Relaxed surfaces of CuRuO4 (P21/c)

Miller indices refer to the conventional cell with roughly a = 5.5 Å, b = 4.5 Å, c = 5.4 Å, beta = 112.5°. A slab's termination, or an adsorbate's site, needn't be the most stable one. Unless it was free, the lattice is the bulk crystal's, which may come from another functional.

A (11-1) slab (8 Cu, 32 O and 8 Ru atoms, net moment 0.3 μB), relaxed in r2SCAN:
48
Lattice="6.0032 0 0 2.8981 6.358 0 0 0 26.4807" pbc="T T F"
O 1.621 2.968 7.07
O 4.17 3.385 7.158
Cu 5.901 3.187 7.548
O 5.687 1.203 7.836
O 6.204 5.191 7.871
Ru 2.868 3.108 8.349
O 2.943 5.165 8.289
O 2.982 1.203 8.451
Cu 4.458 6.274 8.502
Ru 7.455 6.343 8.532
O 4.48 3.222 9.667
O 1.763 3.349 9.727
O 7.514 6.272 10.325
O 4.505 6.338 10.433
O 6.092 1.922 11.441
Ru 4.57 3.195 11.448
Ru 0.181 0.019 11.718
Cu 3.099 0.025 11.698
O 3.177 1.982 11.672
Cu 1.577 3.188 11.684
O 5.95 4.402 11.709
O 3.111 4.458 11.732
O 4.691 0.001 12.865
O 1.557 0.139 12.962
O 4.654 2.976 13.519
O 1.519 3.114 13.616
O 5.998 5.015 14.749
O 3.034 1.132 14.809
Cu 3.111 3.09 14.783
Ru 6.03 3.096 14.763
O 3.158 5.071 14.772
Cu 7.531 6.285 14.797
O 6.121 1.193 15.04
Ru 4.538 6.278 15.033
O 4.603 3.135 16.048
O 1.594 3.201 16.156
O 7.345 6.124 16.754
O 4.628 6.251 16.814
Ru 1.653 3.13 17.949
O 3.229 1.912 18.03
Cu 4.651 3.199 17.979
Ru 3.342 0.007 18.132
O 6.165 4.308 18.191
O 6.526 1.912 18.645
O 2.904 4.282 18.61
Cu 3.207 6.286 18.933
O 4.939 6.088 19.322
O 4.589 0.147 19.41

A (111) slab (10 Cu, 40 O and 10 Ru atoms, net moment 3.1 μB), relaxed in r2SCAN:
60
Lattice="6.9874 0 0 -1.2645 6.9618 0 0 0 27.7511" pbc="T T F"
O 4.179 3.998 7.452
O 3.727 1.57 8.205
O -0.474 5.181 8.158
O 4.099 6.562 8.204
O 0.114 1.472 8.623
Ru 4.811 4.977 8.688
Cu 1.951 1.355 8.77
Ru 5.33 1.426 8.93
Cu 1.096 4.865 9.087
O 5.337 3.172 9.61
O 2.852 4.345 9.579
O 1.322 6.651 9.656
O 5.14 5.495 10.443
O 4.873 0.783 10.623
O 2.335 1.92 10.712
O 0.641 3.98 10.716
Ru 2.995 0.236 11.386
Cu 6.505 0.173 11.419
Ru 2.449 3.708 11.369
Cu 5.89 3.687 11.395
O 2.501 5.509 12.028
O 4.162 3.402 12.104
O 0.057 6.703 12.084
O -0.308 1.881 12.208
O 3.696 0.834 12.965
O 1.924 3 13.15
O -0.501 4.202 13.186
O 4.845 6.271 13.284
Ru 0.222 2.511 13.876
Cu 3.715 2.511 13.876
Ru -0.411 5.992 13.876
Cu 3.083 5.992 13.876
O 1.321 5.714 14.468
O 0.944 0.821 14.565
O 5.507 2.022 14.601
O 3.735 4.189 14.786
O 0.751 3.141 15.543
O 3.269 1.62 15.647
O -0.878 5.282 15.667
O 3.665 6.476 15.723
Cu 0.926 4.85 16.332
Cu 1.541 1.335 16.356
Ru 4.982 1.315 16.382
Ru 4.436 4.787 16.365
O 6.789 1.042 17.035
O 5.096 3.102 17.039
O 2.557 4.239 17.128
O 1.027 6.489 17.308
O 2.094 1.851 18.141
O 4.844 5.333 18.095
O 4.579 0.677 18.172
Cu 6.335 0.157 18.664
Ru 2.1 3.597 18.821
Cu 5.479 3.667 18.982
Ru 2.62 0.045 19.063
O 0.33 3.551 19.128
O 3.703 3.452 19.546
O 2.067 5.422 19.547
O -0.347 6.803 19.593
O 3.252 1.024 20.299

A (110) slab (8 Cu, 32 O and 8 Ru atoms, net moment 5.8 μB), relaxed in r2SCAN with the first 24 atoms held:
48
Lattice="5.4713 0 0 -2.0643 6.6754 0 0 0 29.2813" pbc="T T F"
O 1.186 5.414 11.825
O -1.549 5.16 12.105
Cu 3.407 0.644 12.295
Ru 2.375 3.982 12.295
O 0.827 2.804 12.486
O 3.563 2.55 12.766
O 5.033 0.656 13.478
O 2.297 0.315 13.854
Ru -0.361 2.474 13.957
Cu -1.393 5.812 13.957
O 2.452 4.634 14.059
O -0.283 4.292 14.435
O 1.186 2.398 15.147
O 3.922 2.144 15.427
Ru 2.375 0.966 15.618
Cu 1.343 4.304 15.618
O -1.237 6.464 15.808
O 1.499 6.21 16.088
O 2.969 4.316 16.8
O 0.233 3.974 17.176
Cu 4.078 2.796 17.279
Ru 3.046 6.134 17.279
O 2.452 1.618 17.381
O -0.283 1.277 17.757
O 5.259 0.39 7.531
O 3.259 1.863 8.478
Ru 4.223 0.408 8.851
O 0.956 5.798 9.041
Cu 3.49 3.56 9.174
O 3.631 5.432 9.397
O -0.24 3.607 9.991
O 4.7 0.957 10.51
O 2.249 3.31 10.541
Cu 0.748 2.118 10.556
Ru -0.378 5.469 10.613
O 1.865 0.644 10.964
O -0.93 6.09 18.506
O 1.795 5.778 18.656
Cu 1.348 1.296 18.921
Ru 0.289 4.674 18.944
O 4.18 3.409 19.211
O 1.368 3.137 19.614
O 2.743 1.253 20.237
Ru 3.006 3.271 20.627
O 0.185 5.219 20.636
Cu 1.681 6.456 20.676
O 2.814 5.039 20.991
O 3.584 2.666 22.082

A (10-2) slab (8 Cu, 32 O and 8 Ru atoms), relaxed in r2SCAN:
48
Lattice="4.4867 0 0 0 9.9763 0 0 0 25.5582" pbc="T T F"
O 2.746 7.195 6.181
O 1.209 9.344 7.332
Ru 2.217 7.926 7.6
O 0.999 1.755 8.532
O 3.104 3.397 8.572
Cu 0.072 0.167 8.68
O 1.363 6.683 8.668
O 3.583 8.401 8.716
Cu 2.306 5.042 8.93
Ru 2.154 2.325 9.74
O 3.221 0.836 9.773
O 3.815 5.74 9.828
O 1.336 3.954 10.197
Ru 0.024 7.386 10.248
O 1.089 8.876 10.168
O 1.246 1.344 11.323
O 3.538 2.924 11.293
Cu 0.01 4.631 11.437
Cu 2.275 9.648 11.409
O 0.997 6.354 11.537
O 3.273 7.931 11.476
O 3.541 0.368 12.586
Ru 0.02 1.941 12.597
O 3.104 5.296 12.637
O 0.86 3.574 12.926
Ru 2.263 6.929 12.966
O 1.298 8.501 12.977
O 3.24 2.515 14.026
O 1.029 0.939 14.087
Cu 2.253 4.239 14.126
O 3.49 7.525 14.24
Cu 0.032 9.198 14.154
O 1.295 5.946 14.27
Ru 2.267 1.484 15.315
O 3.58 4.916 15.366
O 3.332 9.97 15.394
O 1.572 3.13 15.735
Ru 4.397 6.545 15.823
O 0.977 8.033 15.79
Cu 0.062 3.827 16.633
O 1.34 0.468 16.847
O 3.606 2.187 16.895
Cu 2.315 8.703 16.883
O 0.861 5.473 16.991
O 3.243 7.115 17.031
Ru 4.46 0.944 17.962
O 3.452 9.502 18.231
O 0.502 1.675 19.382

A (021) slab (12 Cu, 48 O and 12 Ru atoms, net moment 2.8 μB), relaxed in r2SCAN with the first 26 atoms held:
72
Lattice="5.3566 0 0 -1.1394 11.0493 0 0 0 26.7216" pbc="T T F"
O 1.534 2.525 11.31
O 2.223 6.956 11.311
O -0.479 7.223 11.677
Cu 0 3.644 11.834
Ru -0.57 9.168 11.834
O 0.479 0.065 11.99
O 3.133 0.332 12.356
O 3.823 4.763 12.357
O 1.169 4.855 12.801
Ru 1.624 1.337 12.859
Cu 1.054 6.862 12.859
O 0.939 8.868 12.917
O 0.115 2.342 13.361
O 3.642 8.961 13.36
O 2.769 2.609 13.728
Ru 2.678 4.555 13.884
Cu 2.109 10.079 13.884
O 2.588 6.5 14.04
O 1.714 0.149 14.407
O -0.115 6.767 14.406
O 4.417 0.242 14.851
Cu 4.302 2.248 14.909
Ru 3.733 7.772 14.909
O 4.187 4.254 14.967
O 1.534 4.347 15.41
O 2.223 8.778 15.411
O 3.836 6.632 6.412
O 1.472 0.748 7.327
O -0.603 9.18 7.548
Ru 4.518 7.458 7.693
Cu 0.057 1.779 8.072
O 0.733 6.743 8.234
O 3.846 2.715 8.259
O 1.835 9.466 8.251
O 1.191 3.18 8.664
Ru 0.529 10.603 8.689
Cu 0.899 5.02 8.822
O 5.277 0.209 9.19
O 3.526 7.18 9.198
O 2.66 0.766 9.698
Ru 2.78 2.769 9.684
O 2.731 4.704 9.84
Cu 2.054 8.288 9.862
O 0.456 9.284 10.26
O -0.085 4.978 10.38
Cu 4.276 0.401 10.837
Ru 3.718 5.927 10.849
O 4.172 2.402 10.884
O 3.216 9.465 10.874
O -0.505 9.044 15.838
Cu 0.031 5.434 15.928
Ru -0.566 10.979 15.907
O 0.512 1.872 16.034
O 3.24 2.266 16.474
O 3.951 6.584 16.591
Ru 1.63 3.085 16.942
Cu 1.083 8.707 16.959
O 1.197 6.622 17.122
O 0.934 10.705 17.079
O 0.226 4.201 17.565
O 3.6 10.856 17.644
O 2.849 4.418 17.804
Ru 2.75 6.286 17.958
Cu 3.073 0.783 18.113
O 2.544 8.387 18.186
O 1.644 1.955 18.418
Cu 4.29 3.257 18.401
O -0.056 8.654 18.581
Ru 3.799 9.497 18.878
O 3.953 1.801 19.3
O 3.115 6.352 19.591
O 3.601 9.98 20.463

A (001) slab (12 Cu, 48 O and 12 Ru atoms, net moment 0.2 μB), relaxed in r2SCAN with the first 28 atoms held:
72
Lattice="6.9874 0 0 1.2254 6.8791 0 0 0 29.566" pbc="T T F"
O 5.008 2.978 12.259
O 2.127 6.417 12.259
O 3.22 0.902 12.354
O 7.326 4.342 12.354
Cu 3.233 2.708 13.069
Ru 6.727 2.708 13.069
Ru 3.846 6.147 13.069
Cu 7.339 6.147 13.069
O 6.127 1.074 13.783
O 3.246 4.513 13.783
O 1.458 2.438 13.878
O 5.565 5.878 13.878
O 6.058 3.365 14.783
O 3.177 6.805 14.783
O 3.702 1.969 14.878
O 7.808 5.409 14.878
Ru 1.988 1.665 15.593
Cu 5.482 1.665 15.593
Cu 2.601 5.105 15.593
Ru 6.094 5.105 15.593
O 0.274 1.361 16.307
O 4.38 4.801 16.307
O 2.024 3.405 16.403
O 6.13 6.844 16.403
O 2.518 0.892 17.307
O 6.624 4.332 17.307
O 4.836 2.256 17.403
O 1.955 5.696 17.403
O 5.525 2.727 6.852
O 2.896 6.2 7.234
O 7.481 5.023 7.34
O 4.298 0.199 7.724
O 2.305 2.999 7.728
Cu 2.256 1.014 7.959
Ru 2.152 4.771 7.953
Ru 5.372 1.617 8.099
Cu 5.88 5.164 8.28
O 6.961 1.035 8.741
O 4.093 4.622 8.829
O 4.461 1.963 9.674
O 6.29 3.89 9.657
O 1.646 5.323 9.663
O 2.195 0.509 9.826
Ru 0.454 0.326 10.545
Cu 1.005 3.736 10.518
Ru 4.486 3.807 10.514
Cu 3.921 0.314 10.573
O 6.916 6.798 11.124
O 2.777 3.4 11.151
O 0.426 2.039 11.311
O 4.573 5.486 11.355
Cu 0.747 0.591 18.104
Ru 1.303 4.08 18.134
Cu 4.881 4.056 18.094
Ru 4.304 0.618 18.165
O 0.818 2.397 18.747
O 4.868 5.885 18.722
O 5.967 0.359 18.944
O 3.098 3.837 18.888
O 3.568 1.295 19.864
O 5.308 3.258 19.911
O 7.678 4.684 19.854
O 2.403 6.785 19.975
Cu 7.102 2.932 20.577
Ru 3.515 3.222 20.591
Cu 4.183 6.452 20.601
Ru 7.746 6.567 20.943
O 6.03 6.187 21.147
O 1.918 2.746 21.247
O 6.431 1.39 21.448
O 3.757 4.773 21.406
O 1.521 5.826 22.246

A (11-2) slab (10 Cu, 40 O and 10 Ru atoms), relaxed in r2SCAN with the first 21 atoms held:
60
Lattice="6.9874 0 0 0.391 7.4844 0 0 0 25.9845" pbc="T T F"
Cu 3.513 2.606 11.239
Ru 7.007 2.606 11.239
O 5.288 1.86 11.655
O 6.407 4.294 11.814
O 2.232 5.816 11.85
O 3.044 0.839 12.077
Cu 1.265 0.133 12.399
Ru 4.758 0.133 12.399
O 6.863 6.911 12.721
O 0.688 1.934 12.948
O 3.5 3.457 12.984
O 4.62 5.89 13.143
Ru 2.901 5.145 13.559
Cu 6.394 5.145 13.559
O 1.182 4.399 13.975
O 2.301 6.833 14.134
O 4.722 0.871 14.171
O 5.925 3.378 14.397
Ru 0.652 2.672 14.719
Cu 4.146 2.672 14.719
O 2.366 1.966 15.042
O 5.056 3.236 6.867
O 0.87 2.428 7.072
O 3.21 0.752 7.263
Ru 6.247 2.501 7.8
Cu 2.561 2.414 8.006
O 5.936 0.74 8.215
O 5.163 6.019 8.34
O 2.398 4.215 8.383
Ru 3.932 0.013 8.736
Cu 0.824 7.483 9.108
O 2.663 6.787 9.192
O 3.748 1.816 9.433
O 6.352 3.259 9.466
O 0.535 5.679 9.811
Ru 2.256 4.98 9.975
Cu 5.723 5.138 10.163
O 3.985 4.446 10.489
O 5.144 6.951 10.627
O 0.686 0.948 10.676
O 1.761 3.301 10.803
O 3.61 4.463 15.31
O 6.335 5.982 15.296
O 0.158 0.988 15.53
Cu 1.92 0.244 15.945
Ru 5.421 0.189 15.952
O 4.03 6.96 16.348
O 4.74 1.867 16.457
O 0.585 3.582 16.655
Ru 3.538 5.173 16.965
Cu 7.015 5.382 17.111
O 1.926 5.961 17.18
O 6.491 7.123 17.567
O 3.06 3.514 17.813
O 5.153 4.867 17.772
O 1.806 1.203 17.874
Cu 4.834 2.864 18.01
Ru 1.091 2.721 18.247
O 6.403 2.219 18.635
O 1.361 3.626 19.642

A (011) slab (8 Cu, 32 O and 8 Ru atoms), relaxed in r2SCAN with the first 19 atoms held:
48
Lattice="5.3566 0 0 2.1086 6.7542 0 0 0 27.4403" pbc="T T F"
O 4.417 0.655 11.277
O 5.836 2.598 11.958
O 3.133 2.964 12.226
Ru 0.57 0.697 12.4
Ru 1.624 4.074 12.4
O 5.471 5.184 12.574
O 2.769 5.55 12.842
O 2.079 0.739 13.523
O 4.782 0.962 13.917
Cu 3.248 2.187 14.077
Cu 4.302 5.564 14.077
O 1.714 3.412 14.236
O 4.417 3.635 14.631
O 5.836 5.578 15.312
O 3.133 5.944 15.58
Ru 4.872 0.3 15.754
Ru 5.926 3.677 15.754
O 3.363 1.41 15.927
O 0.66 1.776 16.195
O 1.184 1.955 7.267
Cu 5.282 3.162 7.645
O 3.751 4.058 7.61
Cu 6.426 6.349 7.681
O 6.552 4.54 7.812
O 2.992 0.584 8.05
O 2.704 6.388 8.515
Ru 1.611 1.239 8.976
Ru 2.755 4.532 9.022
O 5.314 2.129 9.286
O 2.685 2.68 9.619
O 4.263 4.598 10.156
O 1.583 4.801 10.541
O 1.721 0.491 10.786
Cu 4.277 2.627 10.778
Cu 5.346 6.019 10.777
O 1.98 3.758 16.959
O 4.613 3.826 17.284
Cu 2.19 1.723 17.42
Cu 3.211 5.082 17.454
O 7.191 6.392 17.691
O 4.325 6.394 18.332
O 3.689 1.665 18.568
O 0.91 2.009 19.023
Ru 4.929 3.116 19.017
Ru 5.957 6.443 19.08
O 6.146 4.605 19.249
O 4.004 3.589 20.329
O 4.149 0.156 20.649

A (10-1) slab (6 Cu, 24 O and 6 Ru atoms), relaxed in r2SCAN:
36
Lattice="4.4867 0 0 0 6.0032 0 0 0 27.4474" pbc="T T F"
O 0.263 2.332 6.609
O 3.566 4.629 7.395
Ru 4.385 3.133 8.033
Cu 4.441 5.997 8.311
O 1.097 4.319 8.721
O 0.884 1.46 8.897
O 3.183 2.861 9.391
O 3.003 5.996 9.505
Ru 2.111 1.406 10.344
Cu 2.181 4.395 10.354
O 1.157 5.939 11.139
O 1.266 2.854 11.17
O 3.414 1.366 11.75
O 3.517 4.439 11.718
Cu 4.384 2.887 12.591
Ru 4.374 5.894 12.604
O 0.79 1.323 13.44
O 0.834 4.414 13.432
O 3.033 2.921 14.008
O 3.078 5.833 14.016
Ru 2.13 4.353 14.844
Cu 2.141 1.357 14.857
O 1.17 2.878 15.698
O 1.274 5.808 15.731
O 3.509 1.39 16.278
O 3.4 4.308 16.309
Ru 4.354 2.838 17.105
Cu 4.424 5.852 17.094
O 0.76 4.251 17.944
O 0.939 1.383 18.057
O 3.127 2.784 18.552
O 3.34 5.928 18.727
Cu 2.198 4.25 19.138
Ru 2.142 1.111 19.415
O 1.323 5.618 20.053
O 2.506 1.912 20.839
